Relaxed structures: Fm-3m Al(111) on P63/mmc BN(0001)

7 cells of Al(111) on 9 of BN(0001), with [12-3] along [11-20]; the film is strained by +0.9% and +0.9% in the plane and −0.5% along its normal. The learned potential PET-MAD placed the film on the substrate, for up to three pairs of terminations. DFT then relaxed up to 6 Å on each side of the interface, with the rest of the substrate held and the rest of the film rigid, and the same atoms of each slab alone.

The strained slab of Fm-3m Al(111) alone (Al42), relaxed in r2SCAN+rVV10:
42
Lattice="7.5069 0 0 -3.7534 6.5011 0 0 0 25.6" pbc="T T F"
Al 3.384 0.131 7.025
Al 6.065 1.06 7.025
Al 1.24 1.989 7.025
Al 3.92 2.917 7.025
Al -0.905 3.846 7.025
Al 1.776 4.775 7.025
Al -3.05 5.704 7.025
Al 0.146 0.753 9.347
Al 2.827 1.682 9.347
Al 5.508 2.611 9.347
Al 0.682 3.539 9.347
Al 3.363 4.468 9.347
Al -1.463 5.397 9.347
Al 1.218 6.326 9.347
Al 1.751 0.45 11.658
Al 4.432 1.379 11.658
Al -0.394 2.308 11.658
Al 2.287 3.236 11.658
Al 4.968 4.165 11.658
Al 0.142 5.094 11.658
Al 2.823 6.023 11.658
Al 3.36 0.141 13.943
Al 6.041 1.069 13.943
Al 1.215 1.998 13.943
Al 3.896 2.927 13.943
Al -0.93 3.856 13.943
Al 1.751 4.784 13.943
Al -3.075 5.713 13.943
Al 0.146 0.755 16.224
Al 2.827 1.684 16.224
Al 5.508 2.613 16.224
Al 0.682 3.541 16.224
Al 3.364 4.47 16.224
Al -1.462 5.399 16.224
Al 1.219 6.328 16.224
Al 1.754 0.439 18.531
Al 4.434 1.368 18.531
Al -0.391 2.297 18.531
Al 2.29 3.225 18.531
Al 4.971 4.154 18.531
Al 0.145 5.083 18.531
Al 2.826 6.012 18.531
